Relaxed structures: Pm-3m PrMg(100) on P4/mbm YB4(110)

5 cells of PrMg(100) on 2 of YB4(110), with [010] along [001]; the film is strained by +2.7% and +2.7% in the plane and −5.2% along its normal. The learned potential PET-MAD placed the film on the substrate, for up to three pairs of terminations. DFT then relaxed up to 6 Å on each side of the interface, with the rest of the substrate held and the rest of the film rigid, and the same atoms of each slab alone.

The interface (96 B, 15 Mg, 15 Pr and 24 Y atoms), relaxed in r2SCAN+rVV10:
150
Lattice="4.0133 0 0 0 20.0702 0 0 0 38.4" pbc="T T F"
Y 4.012 0.631 6.685
Y 0.004 4.388 6.683
B 2.005 6.753 6.705
B 2.002 8.311 6.699
Y 4.012 10.666 6.685
Y 0.004 14.423 6.683
B 2.005 16.788 6.705
B 2.002 18.346 6.699
B 1.978 2.51 7.412
B 1.978 12.545 7.412
B 2.006 5.656 7.929
B 2.003 9.399 7.931
B 2.006 15.691 7.929
B 2.003 19.434 7.931
B 2.005 1.088 8.33
B 2.006 3.932 8.329
B 2.005 11.123 8.33
B 2.006 13.967 8.329
Y 4.013 7.526 8.402
Y 4.013 17.562 8.402
B 0.808 0.005 9.055
B 3.203 0.007 9.054
B 0.81 5.015 9.053
B 3.206 5.014 9.053
B 0.808 10.04 9.055
B 3.203 10.042 9.054
B 3.206 15.049 9.053
B 0.81 15.05 9.053
Y 0.006 2.511 9.686
B 2.008 6.075 9.749
B 2.006 8.98 9.749
Y 0.006 12.546 9.686
B 2.008 16.111 9.749
B 2.006 19.015 9.749
B 2.006 0.69 10.123
B 2.008 4.329 10.122
B 2.006 10.725 10.123
B 2.008 14.364 10.122
B 2.008 7.527 10.657
B 2.008 17.562 10.657
B 2.007 1.634 11.544
B 2.007 3.384 11.544
Y 0 5.697 11.544
Y 0 9.355 11.544
B 2.007 11.669 11.544
B 2.007 13.419 11.544
Y 0 15.732 11.544
Y 0 19.391 11.544
B 2.007 7.526 12.419
B 2.007 17.562 12.419
B 2.007 0.69 12.977
B 2.007 4.328 12.977
B 2.007 10.725 12.977
B 2.007 14.363 12.977
Y 0 2.509 13.373
B 2.007 6.094 13.363
B 2.007 8.959 13.363
Y 0 12.544 13.373
B 2.007 16.129 13.363
B 2.007 18.994 13.363
B 0.815 0 14.053
B 3.198 0 14.053
B 0.815 5.018 14.053
B 3.198 5.018 14.053
B 0.815 10.035 14.053
B 3.198 10.035 14.053
B 0.815 15.053 14.053
B 3.198 15.053 14.053
B 2.007 1.076 14.743
B 2.007 3.942 14.743
Y 0 7.526 14.733
B 2.007 11.111 14.743
B 2.007 13.977 14.743
Y 0 17.562 14.733
B 2.007 5.707 15.129
B 2.007 9.345 15.129
B 2.007 15.743 15.129
B 2.007 19.38 15.129
B 2.008 2.509 15.694
B 2.005 12.544 15.672
Y 0.002 0.639 16.584
Y 0.002 4.379 16.584
B 2.005 6.661 16.564
B 2.005 8.4 16.564
Y 4.01 10.689 16.571
Y 4.01 14.399 16.571
B 2.005 16.688 16.565
B 2.005 18.426 16.564
B 2.002 12.544 17.414
B 2.008 2.509 17.457
B 2.008 5.714 18.002
B 2 9.37 17.993
B 2 15.718 17.993
B 2.008 19.374 18.002
B 2 11.114 18.343
B 2 13.974 18.343
B 2.01 1.048 18.379
B 2.01 3.97 18.379
Y 4.012 7.55 18.491
Y 4.012 17.539 18.491
B 0.818 5.024 19.098
B 3.201 5.026 19.098
B 0.807 10.076 19.07
B 3.19 10.075 19.071
B 0.807 15.012 19.07
B 3.19 15.013 19.072
B 0.818 20.064 19.098
B 3.201 20.062 19.098
Y 0.01 2.509 19.53
Y 4.003 12.544 19.531
B 2.007 6.115 19.786
B 1.998 9.003 19.784
B 1.998 16.084 19.784
B 2.007 18.973 19.786
B 2.011 0.689 20.2
B 2.011 4.328 20.201
B 1.997 10.784 20.164
B 1.997 14.304 20.164
B 1.995 7.57 20.652
B 1.995 17.518 20.652
Pr 3.999 9.548 21.641
Pr 3.999 15.541 21.641
Pr 4.01 5.735 21.693
Pr 4.01 19.353 21.693
Mg 1.993 12.544 22.221
Pr 2.176 2.509 22.354
Mg 1.97 7.898 23.622
Mg 1.969 17.189 23.623
Mg 1.896 0.237 24.465
Mg 1.896 4.778 24.466
Pr 3.955 14.574 25.45
Pr 3.951 10.511 25.451
Pr 3.966 2.507 25.88
Pr 3.932 6.673 25.971
Pr 3.931 18.413 25.971
Mg 1.934 0.5 27.693
Mg 1.934 4.514 27.693
Mg 1.934 8.528 27.693
Mg 1.934 12.542 27.693
Mg 1.934 16.556 27.693
Pr 3.938 2.506 29.633
Pr 3.938 6.52 29.633
Pr 3.938 10.535 29.633
Pr 3.938 14.549 29.633
Pr 3.938 18.563 29.633
Mg 1.933 0.496 31.569
Mg 1.933 4.51 31.569
Mg 1.933 8.524 31.569
Mg 1.933 12.538 31.569
Mg 1.933 16.552 31.569

The slab of P4/mbm YB4(110) alone (96 B and 24 Y atoms), relaxed in r2SCAN+rVV10:
120
Lattice="4.0133 0 0 0 20.0702 0 0 0 26.88" pbc="T T F"
Y 4.012 0.631 6.658
Y 0.004 4.388 6.657
B 2.005 6.753 6.678
B 2.002 8.311 6.673
Y 4.012 10.666 6.658
Y 0.004 14.423 6.657
B 2.005 16.788 6.678
B 2.002 18.346 6.673
B 1.978 2.51 7.386
B 1.978 12.545 7.386
B 2.006 5.656 7.902
B 2.003 9.399 7.905
B 2.006 15.691 7.902
B 2.003 19.434 7.905
B 2.005 1.088 8.303
B 2.006 3.932 8.303
B 2.005 11.123 8.303
B 2.006 13.967 8.303
Y 4.013 7.526 8.375
Y 4.013 17.562 8.375
B 0.808 0.005 9.028
B 3.203 0.007 9.028
B 0.81 5.015 9.027
B 3.206 5.014 9.027
B 0.808 10.04 9.028
B 3.203 10.042 9.028
B 3.206 15.049 9.027
B 0.81 15.05 9.027
Y 0.006 2.511 9.659
B 2.008 6.075 9.722
B 2.006 8.98 9.723
Y 0.006 12.546 9.659
B 2.008 16.111 9.722
B 2.006 19.015 9.723
B 2.006 0.69 10.097
B 2.008 4.329 10.095
B 2.006 10.725 10.097
B 2.008 14.364 10.095
B 2.008 7.527 10.63
B 2.008 17.562 10.63
B 2.007 1.634 11.518
B 2.007 3.384 11.518
Y 0 5.697 11.518
Y 0 9.355 11.518
B 2.007 11.669 11.518
B 2.007 13.419 11.518
Y 0 15.732 11.518
Y 0 19.391 11.518
B 2.007 7.526 12.393
B 2.007 17.562 12.393
B 2.007 0.69 12.951
B 2.007 4.328 12.951
B 2.007 10.725 12.951
B 2.007 14.363 12.951
Y 0 2.509 13.347
B 2.007 6.094 13.337
B 2.007 8.959 13.337
Y 0 12.544 13.347
B 2.007 16.129 13.337
B 2.007 18.994 13.337
B 0.815 0 14.027
B 3.198 0 14.027
B 0.815 5.018 14.027
B 3.198 5.018 14.027
B 0.815 10.035 14.027
B 3.198 10.035 14.027
B 0.815 15.053 14.027
B 3.198 15.053 14.027
B 2.007 1.076 14.716
B 2.007 3.942 14.716
Y 0 7.526 14.706
B 2.007 11.111 14.716
B 2.007 13.977 14.716
Y 0 17.562 14.706
B 2.007 5.707 15.103
B 2.007 9.345 15.103
B 2.007 15.743 15.103
B 2.007 19.38 15.103
B 2.006 2.509 15.649
B 2.006 12.544 15.649
Y 0 0.68 16.534
Y 0 4.338 16.534
Y 0 10.715 16.534
Y 0 14.373 16.534
B 2.007 6.651 16.55
B 2.007 8.402 16.551
B 2.007 16.686 16.55
B 2.007 18.437 16.551
B 2.007 2.509 17.374
B 2.007 12.544 17.374
B 2.007 5.666 17.986
B 2.007 9.386 17.987
B 2.007 15.701 17.986
B 2.007 19.421 17.986
B 2.007 1.081 18.306
B 2.007 3.936 18.306
B 2.007 11.117 18.306
B 2.007 13.971 18.306
Y 0.001 7.526 18.376
Y 0.001 17.561 18.376
B 0.81 0.07 19.09
B 3.204 0.07 19.09
B 0.81 4.947 19.09
B 3.204 4.947 19.09
B 0.81 10.105 19.09
B 3.204 10.105 19.09
B 0.81 14.982 19.089
B 3.204 14.982 19.09
Y 0 2.509 19.818
B 2.007 6.003 19.79
B 2.007 9.049 19.791
Y 0 12.544 19.818
B 2.007 16.038 19.79
B 2.007 19.084 19.791
B 2.007 0.75 20.094
B 2.007 4.267 20.094
B 2.007 10.785 20.094
B 2.007 14.302 20.094
B 2.007 7.526 20.226
B 2.007 17.561 20.226

The strained slab of Pm-3m PrMg(100) alone (15 Mg and 15 Pr atoms), relaxed in r2SCAN+rVV10:
30
Lattice="4.0133 0 0 0 20.0702 0 0 0 23.04" pbc="T T F"
Pr 3.871 2.504 6.786
Pr 3.871 6.518 6.786
Pr 3.871 10.532 6.786
Pr 3.871 14.546 6.786
Pr 3.871 18.56 6.786
Mg 1.866 0.498 8.584
Mg 1.866 4.512 8.584
Mg 1.866 8.526 8.584
Mg 1.866 12.54 8.584
Mg 1.866 16.554 8.584
Pr 3.871 2.507 10.474
Pr 3.871 6.521 10.474
Pr 3.871 10.535 10.474
Pr 3.871 14.549 10.474
Pr 3.871 18.563 10.474
Mg 1.868 0.499 12.379
Mg 1.868 4.513 12.379
Mg 1.868 8.527 12.379
Mg 1.868 12.541 12.379
Mg 1.868 16.555 12.379
Pr 3.873 2.505 14.319
Pr 3.873 6.519 14.319
Pr 3.873 10.533 14.319
Pr 3.873 14.547 14.319
Pr 3.873 18.561 14.319
Mg 1.868 0.494 16.254
Mg 1.868 4.508 16.254
Mg 1.868 8.523 16.254
Mg 1.868 12.537 16.254
Mg 1.868 16.551 16.254

The interface (96 B, 15 Mg, 15 Pr and 24 Y atoms), relaxed in r2SCAN+rVV10:
150
Lattice="4.0133 0 0 0 20.0702 0 0 0 38.4" pbc="T T F"
Y 4.012 0.631 7.189
Y 0.004 4.388 7.188
B 2.005 6.753 7.209
B 2.002 8.311 7.204
Y 4.012 10.666 7.189
Y 0.004 14.423 7.188
B 2.005 16.788 7.209
B 2.002 18.346 7.204
B 1.978 2.51 7.917
B 1.978 12.545 7.917
B 2.006 5.656 8.433
B 2.003 9.399 8.436
B 2.006 15.691 8.433
B 2.003 19.434 8.436
B 2.005 1.088 8.834
B 2.006 3.932 8.834
B 2.005 11.123 8.834
B 2.006 13.967 8.834
Y 4.013 7.526 8.906
Y 4.013 17.562 8.906
B 0.808 0.005 9.559
B 3.203 0.007 9.559
B 0.81 5.015 9.558
B 3.206 5.014 9.558
B 0.808 10.04 9.559
B 3.203 10.042 9.559
B 3.206 15.049 9.558
B 0.81 15.05 9.558
Y 0.006 2.511 10.19
Y 0.006 12.546 10.19
B 2.008 6.075 10.253
B 2.006 8.98 10.254
B 2.008 16.111 10.253
B 2.006 19.015 10.254
B 2.006 0.69 10.628
B 2.008 4.329 10.626
B 2.006 10.725 10.628
B 2.008 14.364 10.626
B 2.008 7.527 11.161
B 2.008 17.562 11.161
B 2.007 1.634 12.049
B 2.007 3.384 12.049
Y 0 5.697 12.049
Y 0 9.355 12.049
B 2.007 11.669 12.049
B 2.007 13.419 12.049
Y 0 15.732 12.049
Y 0 19.391 12.049
B 2.007 7.526 12.924
B 2.007 17.562 12.924
B 2.007 0.69 13.482
B 2.007 4.328 13.482
B 2.007 10.725 13.482
B 2.007 14.363 13.482
Y 0 2.509 13.878
B 2.007 6.094 13.868
B 2.007 8.959 13.868
Y 0 12.544 13.878
B 2.007 16.129 13.868
B 2.007 18.994 13.868
B 0.815 0 14.558
B 3.198 0 14.558
B 0.815 5.018 14.558
B 3.198 5.018 14.558
B 0.815 10.035 14.558
B 3.198 10.035 14.558
B 0.815 15.053 14.558
B 3.198 15.053 14.558
B 2.007 1.076 15.248
B 2.007 3.942 15.248
Y 0 7.526 15.237
B 2.007 11.111 15.248
B 2.007 13.977 15.248
Y 0 17.562 15.237
B 2.007 5.707 15.634
B 2.007 9.345 15.634
B 2.007 15.743 15.634
B 2.007 19.38 15.634
B 2.006 2.512 16.189
B 2.007 12.543 16.196
Y 0.002 4.359 17.038
B 2.007 6.662 17.042
B 2.007 8.388 17.041
Y 0 10.692 17.04
Y 0 0.67 17.057
Y 0 14.389 17.073
B 2.007 16.675 17.104
B 2.007 18.44 17.097
B 2.007 2.535 17.941
B 2.007 12.524 17.954
B 2.007 5.732 18.47
B 2.007 9.318 18.467
B 2.007 19.409 18.54
B 2.007 15.715 18.565
B 2.007 1.106 18.888
B 2.007 3.991 18.861
Y 0.001 7.522 18.882
B 2.007 11.057 18.865
B 2.007 13.958 18.915
Y 0.001 17.569 19.002
B 0.82 0.06 19.616
B 3.195 0.06 19.616
B 0.823 5.059 19.566
B 3.192 5.059 19.566
B 0.823 9.982 19.566
B 3.192 9.982 19.566
B 0.819 15.004 19.662
B 3.196 15.004 19.662
Y 0 2.621 20.02
Y 0.001 12.415 20.014
B 2.007 6.119 20.256
B 2.007 8.921 20.256
B 2.007 19.053 20.338
B 2.007 16.097 20.366
B 2.007 4.323 20.647
B 2.007 10.714 20.646
B 2.007 0.799 20.69
B 2.007 14.273 20.729
B 2.008 17.589 21.146
B 2.007 7.519 21.179
Mg 0.001 5.738 21.819
Mg 0.002 9.24 21.817
Mg 0.002 0.331 21.938
Mg 0.001 14.484 22.075
Mg 0.001 17.434 22.295
Pr 2.007 2.951 23.139
Pr 2.008 11.958 23.186
Pr 2.008 7.483 23.947
Pr 2.006 15.769 24.117
Pr 2.01 19.238 24.071
Mg 0.002 5.117 25.301
Mg 0.001 9.821 25.33
Mg 0.002 1.489 25.587
Mg 0.001 13.447 25.597
Mg 0.002 17.522 25.961
Pr 2.008 3.462 27.552
Pr 2.008 7.476 27.552
Pr 2.008 11.49 27.552
Pr 2.008 15.504 27.552
Pr 2.008 19.518 27.552
Mg 0.003 1.453 29.441
Mg 0.003 5.467 29.441
Mg 0.003 9.481 29.441
Mg 0.003 13.495 29.441
Mg 0.003 17.509 29.441
Pr 2.007 3.458 31.227
Pr 2.007 7.471 31.227
Pr 2.007 11.486 31.227
Pr 2.007 15.5 31.227
Pr 2.007 19.514 31.227

The strained slab of Pm-3m PrMg(100) alone (15 Mg and 15 Pr atoms), relaxed in r2SCAN+rVV10:
30
Lattice="4.0133 0 0 0 20.0702 0 0 0 23.04" pbc="T T F"
Mg 0.001 1.254 6.839
Mg 0.001 13.639 6.835
Mg 0.001 5.638 6.86
Mg 0.001 9.294 6.86
Mg 0.001 17.522 6.871
Pr 2.008 3.432 8.721
Pr 2.008 11.491 8.723
Pr 2.008 15.502 8.82
Pr 2.008 19.496 8.84
Pr 2.008 7.462 8.852
Mg 0.001 1.474 10.676
Mg 0.001 5.403 10.678
Mg 0.002 9.522 10.679
Mg 0.002 13.46 10.669
Mg 0.002 17.492 10.718
Pr 2.009 3.45 12.596
Pr 2.009 7.464 12.596
Pr 2.009 11.478 12.596
Pr 2.009 15.492 12.596
Pr 2.009 19.506 12.596
Mg 0.004 1.442 14.485
Mg 0.004 5.455 14.485
Mg 0.004 9.47 14.485
Mg 0.004 13.484 14.485
Mg 0.004 17.498 14.485
Pr 2.008 3.446 16.271
Pr 2.008 7.46 16.271
Pr 2.008 11.474 16.271
Pr 2.008 15.488 16.271
Pr 2.008 19.502 16.271
